Relaxed surfaces of Y7N7In (P4/mmm)

Miller indices refer to the conventional cell with roughly a = 3.4 Å, c = 19.4 Å. A slab's termination, or an adsorbate's site, needn't be the most stable one. Unless it was free, the lattice is the bulk crystal's, which may come from another functional.

A (001) slab (1 In, 7 N and 7 Y atoms), relaxed in PBEsol with the first 8 atoms held:
15
Lattice="3.4211 0 0 0 3.4211 0 0 0 32.2067" pbc="T T F"
N 0 0 12.49
Y 1.711 1.711 12.493
Y 0 0 14.919
N 1.711 1.711 14.919
N 0 0 17.347
Y 1.711 1.711 17.344
Y 0 0 19.77
N 1.711 1.711 19.81
N 0 0 7.73
Y 1.711 1.711 7.688
N 1.711 1.711 10.037
Y 0 0 10.059
N 0 0 22.143
Y 1.711 1.711 22.154
In 0 0 24.541

A (111) slab (5 In, 35 N and 35 Y atoms), relaxed in PBEsol with the first 30 atoms held:
75
Lattice="4.8382 0 0 2.4191 19.4273 0 0 0 27.0062" pbc="T T F"
N 2.419 1.506 11.258
Y 4.838 1.503 11.257
Y 2.419 3.91 11.559
N 4.838 3.95 11.564
N 2.419 6.229 11.85
Y 4.838 6.308 11.86
In 2.419 8.659 12.155
Y 4.838 11.01 12.45
N 2.419 11.09 12.46
N 4.838 13.369 12.746
Y 2.419 13.408 12.751
N 2.419 15.813 13.053
Y 4.838 15.816 13.054
Y 2.419 18.222 13.356
N 4.838 18.222 13.356
Y 2.419 1.202 13.658
N 4.838 1.205 13.658
N 2.419 3.649 13.965
Y 4.838 3.609 13.96
N 4.838 5.928 14.251
Y 2.419 6.007 14.261
In 4.838 8.358 14.556
Y 2.419 10.709 14.851
N 4.838 10.789 14.861
N 2.419 13.068 15.147
Y 4.838 13.107 15.152
Y 2.419 15.514 15.454
N 4.838 15.511 15.453
N 2.419 17.921 15.756
Y 4.838 17.921 15.756
Y 4.838 11.737 7.789
N 2.419 11.834 7.854
Y 2.419 14.052 8.021
N 4.838 14.037 8.055
Y 4.838 16.436 8.311
N 2.419 16.483 8.358
Y 2.419 18.821 8.607
N 4.838 18.857 8.649
Y 2.419 1.774 8.911
N 4.838 1.816 8.953
N 2.419 4.239 9.244
Y 4.838 4.165 9.212
In 4.838 8.749 9.22
Y 2.419 6.488 9.536
N 4.838 6.465 9.577
Y 2.419 11.289 10.02
N 4.838 11.435 10.077
N 2.419 13.74 10.369
Y 4.838 13.733 10.382
N 4.838 16.15 10.634
Y 2.419 16.123 10.658
N 2.419 18.548 10.939
Y 4.838 18.527 10.962
Y 4.838 0.9 16.049
N 2.419 0.884 16.092
Y 2.419 3.297 16.329
N 4.838 3.318 16.383
N 2.419 5.6 16.621
Y 4.838 5.732 16.602
N 2.419 10.535 17.17
Y 4.838 10.507 17.218
Y 2.419 12.849 17.504
N 4.838 12.792 17.474
In 2.419 8.316 17.575
N 2.419 15.226 17.763
Y 4.838 15.242 17.801
Y 2.419 17.636 18.1
N 4.838 17.624 18.069
Y 2.419 0.6 18.401
N 4.838 0.61 18.371
Y 4.838 3 18.686
N 2.419 3.052 18.673
Y 2.419 5.331 18.897
N 4.838 5.36 18.903
In 4.838 7.615 19.319

A (112) slab (5 In, 35 N and 35 Y atoms), relaxed in PBEsol with the first 27 atoms held:
75
Lattice="4.8382 0 0 0 19.874 0 0 0 28.2242" pbc="T T F"
Y 0 9.88 12.343
N 0 0 12.357
N 2.419 9.957 12.362
Y 2.419 19.871 12.356
Y 0 2.35 12.947
N 0 12.185 12.921
Y 2.419 12.224 12.931
N 2.419 2.389 12.957
N 0 4.617 13.516
Y 2.419 4.694 13.535
Y 0 14.577 13.522
N 2.419 14.574 13.521
In 0 6.992 14.112
N 0 16.929 14.112
Y 2.419 16.929 14.112
Y 2.419 9.291 14.689
N 0 9.368 14.708
Y 0 19.282 14.703
N 2.419 19.285 14.703
N 0 1.8 15.303
Y 2.419 1.761 15.293
Y 0 11.635 15.277
N 2.419 11.596 15.268
N 2.419 4.028 15.862
Y 0 4.105 15.882
N 0 13.985 15.867
Y 2.419 13.988 15.868
Y 0 11.184 7.751
N 2.419 11.236 7.85
N 0 13.371 8.336
Y 2.419 13.43 8.306
Y 0 15.772 8.887
N 2.419 15.782 8.929
In 0 8.141 9.49
N 0 18.1 9.513
Y 2.419 18.102 9.472
N 0 10.472 9.967
Y 2.419 10.477 9.974
Y 0 0.562 10.06
N 2.419 0.568 10.101
Y 2.419 2.903 10.65
Y 0 12.832 10.614
N 2.419 12.811 10.579
N 0 2.942 10.685
N 0 15.169 11.144
Y 0 5.182 11.2
Y 2.419 15.173 11.18
N 2.419 5.129 11.275
In 2.419 7.478 11.408
N 2.419 17.531 11.746
Y 0 17.523 11.772
Y 0 16.336 16.452
N 2.419 16.328 16.479
In 2.419 6.507 16.816
N 2.419 8.856 16.949
Y 0 8.803 17.024
Y 2.419 18.686 17.044
N 0 18.69 17.08
N 0 11.043 17.539
Y 0 1.153 17.61
N 2.419 1.174 17.645
Y 2.419 11.082 17.575
N 2.419 13.417 18.123
Y 2.419 3.508 18.25
Y 0 13.423 18.164
N 0 3.513 18.257
In 0 5.844 18.734
N 0 15.759 18.711
Y 2.419 15.757 18.752
Y 0 18.087 19.337
N 2.419 18.077 19.295
N 0 0.614 19.889
Y 2.419 0.555 19.918
N 2.419 2.749 20.374
Y 0 2.801 20.473

A (113) slab (5 In, 35 N and 35 Y atoms), relaxed in PBEsol with the first 36 atoms held:
75
Lattice="4.8382 0 0 2.4191 20.597 0 0 0 29.4779" pbc="T T F"
Y 4.838 8.68 12.178
N 2.419 8.755 12.206
N 2.419 16.335 12.475
Y 4.838 16.335 12.475
N 4.838 3.318 12.744
Y 2.419 3.393 12.772
Y 2.419 10.942 13.029
N 4.838 10.905 13.015
Y 2.419 18.605 13.33
N 4.838 18.608 13.331
In 4.838 5.611 13.607
N 2.419 13.21 13.883
Y 4.838 13.213 13.884
Y 2.419 0.279 14.184
N 4.838 0.316 14.199
Y 2.419 7.828 14.442
N 4.838 7.903 14.47
Y 2.419 15.483 14.739
N 4.838 15.483 14.739
N 2.419 2.466 15.008
Y 4.838 2.541 15.036
N 2.419 10.053 15.279
Y 4.838 10.09 15.293
N 2.419 17.756 15.595
Y 4.838 17.753 15.594
In 2.419 4.758 15.871
Y 2.419 12.36 16.148
N 4.838 12.358 16.147
Y 2.419 20.023 16.448
N 4.838 20.061 16.462
Y 4.838 6.976 16.706
N 2.419 7.051 16.734
N 2.419 14.631 17.003
Y 4.838 14.631 17.003
N 4.838 1.613 17.272
Y 2.419 1.688 17.3
Y 4.838 10.533 7.818
N 2.419 10.561 7.877
Y 2.419 12.701 8.565
N 4.838 12.664 8.595
Y 4.838 14.942 9.415
N 2.419 14.955 9.467
Y 2.419 9.588 9.882
N 4.838 9.675 9.915
Y 2.419 17.192 10.264
N 4.838 17.197 10.309
N 2.419 11.813 10.772
Y 4.838 11.82 10.804
Y 4.838 19.452 11.118
N 2.419 19.443 11.164
In 2.419 6.468 11.499
Y 2.419 14.078 11.626
N 4.838 14.103 11.599
Y 4.838 1.143 11.958
N 2.419 1.159 12.018
Y 2.419 9.234 17.52
N 4.838 9.218 17.476
Y 2.419 16.889 17.848
N 4.838 16.887 17.891
In 4.838 3.809 18.111
N 2.419 11.528 18.319
Y 4.838 11.511 18.356
Y 4.838 19.146 18.678
N 2.419 19.168 18.72
Y 2.419 13.775 19.212
N 4.838 13.79 19.175
N 2.419 0.796 19.59
Y 4.838 0.786 19.603
N 2.419 16.024 20.017
Y 4.838 16.024 20.063
In 2.419 3.19 20.225
Y 2.419 18.274 20.912
N 4.838 18.341 20.889
N 2.419 20.408 21.614
Y 4.838 20.443 21.708

A (110) slab (5 In, 35 N and 35 Y atoms), relaxed in PBEsol:
75
Lattice="4.8382 0 0 0 19.2761 0 0 0 24.9763" pbc="T T F"
In 0 9.638 7.298
Y 0 0 7.7
N 2.419 0 7.737
N 0 2.405 7.743
Y 2.419 2.406 7.701
Y 0 4.817 7.712
N 2.419 4.865 7.734
Y 2.419 7.16 7.726
Y 2.419 12.116 7.726
N 2.419 14.411 7.734
Y 0 14.459 7.712
N 0 16.872 7.743
Y 2.419 16.87 7.701
N 0 7.101 7.816
N 0 12.175 7.816
N 0 0 10.045
N 2.419 2.418 10.043
In 2.419 9.638 9.954
N 2.419 16.858 10.043
Y 2.419 0 10.068
Y 0 2.422 10.073
Y 2.419 4.836 10.087
N 0 4.851 10.063
N 2.419 7.175 10.068
Y 0 7.279 10.065
Y 0 11.997 10.065
N 2.419 12.101 10.068
N 0 14.425 10.063
Y 2.419 14.441 10.087
Y 0 16.854 10.073
Y 0 0 12.488
N 2.419 0 12.488
N 0 2.42 12.488
Y 2.419 2.419 12.488
Y 0 4.86 12.488
N 2.419 4.885 12.488
N 0 7.215 12.488
Y 2.419 7.285 12.488
In 0 9.638 12.488
Y 2.419 11.992 12.488
N 0 12.061 12.488
Y 0 14.416 12.488
N 2.419 14.391 12.488
N 0 16.856 12.488
Y 2.419 16.857 12.488
N 0 0 14.931
Y 2.419 0 14.908
Y 0 2.422 14.904
N 2.419 2.418 14.933
Y 2.419 4.836 14.889
N 0 4.851 14.913
N 2.419 7.175 14.909
Y 0 7.279 14.911
Y 0 11.997 14.911
N 2.419 12.101 14.909
N 0 14.425 14.913
Y 2.419 14.441 14.889
Y 0 16.854 14.904
N 2.419 16.858 14.933
In 2.419 9.638 15.023
N 2.419 0 17.239
N 0 2.405 17.234
N 2.419 4.865 17.242
N 0 7.101 17.161
Y 2.419 7.16 17.25
Y 2.419 12.116 17.25
N 0 12.175 17.161
N 2.419 14.411 17.242
N 0 16.872 17.234
Y 0 0 17.276
Y 2.419 2.406 17.275
Y 0 4.817 17.265
Y 0 14.459 17.265
Y 2.419 16.87 17.275
In 0 9.638 17.678

A (211) slab (7 In, 49 N and 49 Y atoms), relaxed in PBEsol with the first 39 atoms held:
105
Lattice="7.6498 0 0 -3.0599 19.3367 0 0 0 26.3574" pbc="T T F"
N 5.355 0.545 11.275
In 0 10.213 11.275
N 0 7.771 11.469
Y 2.295 17.463 11.467
Y 0 5.442 11.654
N 2.295 15.005 11.662
N 0 3.026 11.846
Y 2.295 12.636 11.851
Y 0 0.605 12.038
Y 2.295 7.912 12.225
N 4.59 17.521 12.23
N 2.295 5.542 12.414
Y 4.59 15.105 12.422
Y 2.295 3.084 12.609
N 4.59 12.776 12.607
N 2.295 0.666 12.801
In 4.59 10.334 12.801
N 4.59 7.892 12.994
Y -0.765 17.584 12.993
Y 4.59 5.563 13.179
N -0.765 15.126 13.188
N 4.59 3.147 13.371
Y -0.765 12.757 13.376
Y 4.59 0.726 13.563
Y -0.765 8.033 13.751
N 1.53 17.642 13.755
N -0.765 5.663 13.939
Y 1.53 15.226 13.947
Y 6.885 3.205 14.134
N 1.53 12.897 14.132
N 6.885 0.787 14.326
In 1.53 10.455 14.326
N 1.53 8.013 14.52
Y 3.825 17.705 14.518
Y 1.53 5.684 14.704
N 3.825 15.247 14.713
N 1.53 3.268 14.896
Y 3.825 12.878 14.901
Y 1.53 0.847 15.088
Y 4.003 7.398 7.806
N 4.053 5.211 7.959
Y 4.044 2.698 8.082
N 4.052 0.347 8.316
In -1.485 9.957 8.428
Y 0.979 17.246 8.436
N 6.086 7.628 8.561
Y 6.167 5.187 8.714
N 0.973 14.825 8.701
Y 0.9 12.598 8.817
N 6.104 2.809 8.887
Y 6.156 0.375 9.062
In 3.084 10.234 9.242
N 3.044 17.305 9.248
Y 0.702 7.651 9.304
Y 3.101 14.897 9.437
N 0.694 5.331 9.471
Y 0.685 2.828 9.64
N 3.002 12.576 9.635
N 3.061 7.585 9.85
N 0.692 0.448 9.86
Y 3.016 5.279 10.035
Y -2.367 17.359 10.013
N 3.044 2.879 10.127
N 5.283 14.908 10.235
Y 3.023 0.471 10.362
Y 5.277 12.581 10.383
N -0.013 17.402 10.479
Y 5.305 7.796 10.789
Y -0.038 15.009 10.783
N 5.358 5.394 10.919
N -0.022 12.685 10.886
Y 5.331 2.96 11.144
N -1.533 17.779 15.221
Y 3.908 8.141 15.424
Y -1.495 15.329 15.446
N 3.827 5.782 15.637
N -1.526 12.991 15.556
Y 3.857 3.333 15.819
N 6.215 8.023 15.881
N 3.822 0.954 16.014
In -1.514 10.552 15.994
Y 6.192 5.777 16.168
Y 0.802 17.845 16.188
N 6.189 3.386 16.287
N 0.772 15.459 16.356
Y 6.18 0.956 16.548
Y 0.853 13.031 16.641
Y 0.748 8.248 16.699
N 3.123 17.961 16.658
N 0.774 5.904 16.913
Y 3.138 15.468 16.929
N 3.135 13.258 16.981
Y 0.716 3.427 17.123
N 0.758 1.058 17.284
N 2.881 8.182 17.462
Y -2.345 17.941 17.484
N -2.318 15.572 17.643
Y 2.844 5.871 17.732
N 2.827 3.536 17.835
Y 5.318 13.103 17.841
Y 2.828 1.081 18.105
N -0.241 18.127 18.186
In 3.707 10.034 18.259
N -0.291 13.493 18.44
Y -0.245 15.633 18.472

A (212) slab (7 In, 49 N and 49 Y atoms), relaxed in PBEsol with the first 41 atoms held:
105
Lattice="7.6498 0 0 1.53 19.5174 0 0 0 27.3883" pbc="T T F"
N 2.295 1.319 11.812
Y 4.59 6.231 11.807
Y 1.53 15.925 11.817
N 4.59 3.838 12.186
Y 6.885 8.738 12.183
N 1.53 13.617 12.183
Y 3.825 18.441 12.192
Y 4.59 1.439 12.567
N 6.885 6.39 12.556
In 1.53 11.198 12.567
N 3.825 16.006 12.579
Y 6.885 3.955 12.942
N 6.12 18.558 12.948
N 1.53 8.779 12.951
Y 3.825 13.658 12.951
N 6.885 1.559 13.323
Y 1.53 6.471 13.318
Y 6.12 16.165 13.328
N 1.53 4.078 13.697
Y 3.825 8.978 13.694
N 6.12 13.857 13.694
Y 8.415 18.681 13.703
Y 1.53 1.679 14.078
N 3.825 6.63 14.067
In 6.12 11.438 14.078
N 8.415 16.246 14.09
Y 3.825 4.195 14.453
N 6.12 9.018 14.462
Y 8.415 13.898 14.462
N 3.06 18.798 14.459
N 3.825 1.799 14.834
Y 6.12 6.711 14.829
Y 3.06 16.405 14.839
N 6.12 4.318 15.208
Y 0.765 9.218 15.205
N 3.06 14.097 15.205
Y 5.355 18.921 15.214
Y 6.12 1.919 15.589
N 0.765 6.87 15.578
In 3.06 11.678 15.589
N 5.355 16.485 15.601
Y 1.069 7.847 7.772
N 0.983 5.69 8.141
Y 0.978 3.194 8.465
N 3.038 7.974 8.593
N 0.979 0.862 8.891
Y 3.113 5.693 8.903
Y 5.224 8.205 9.247
Y 2.497 17.958 9.221
N 3.038 3.337 9.26
In 7.588 10.716 9.539
Y 3.094 0.959 9.62
N 5.307 5.92 9.639
N 2.492 15.553 9.701
N 7.679 8.354 9.762
Y 5.28 3.457 10.009
Y 2.449 13.357 10
N 4.57 18.092 9.999
Y 7.61 5.954 10.187
N 5.285 1.093 10.417
Y 4.635 15.713 10.376
N 7.634 3.566 10.487
Y 2.316 8.519 10.714
N 4.534 13.448 10.777
Y 6.822 18.204 10.759
Y 7.613 1.166 10.916
In 4.713 11.043 10.991
N 2.292 6.112 11.077
N 6.825 15.781 11.188
N 1.522 18.291 11.251
N 4.613 8.495 11.376
Y 2.269 3.715 11.494
Y 6.816 13.482 11.506
N 3.155 9.158 15.802
Y 5.382 14.146 15.918
N 7.648 19.055 15.918
Y 0.799 4.451 16.092
Y 3.112 6.944 16.252
Y 7.683 16.654 16.304
N 0.774 2.086 16.503
N 3.129 4.53 16.587
Y 5.308 9.425 16.65
N 7.661 14.388 16.632
Y 2.342 19.193 16.86
Y 3.125 2.149 17.032
N 5.362 7.089 17.014
N 2.341 16.814 17.214
N 7.48 9.363 17.308
N 4.66 19.268 17.348
Y 5.307 4.666 17.409
Y 2.305 14.428 17.611
N 5.348 2.287 17.765
Y 7.449 7.145 17.775
In 7.947 11.408 17.839
Y 4.674 16.855 17.791
N 7.43 4.806 18.091
N 4.687 14.438 18.081
Y 6.838 19.391 18.155
In 4.662 12.228 18.464
N 6.868 17.01 18.497
Y 7.424 2.396 18.569
N 7.416 0.097 18.836
Y 6.974 14.605 18.828
Y 8.967 17.188 19.311
N 1.317 15.058 19.453
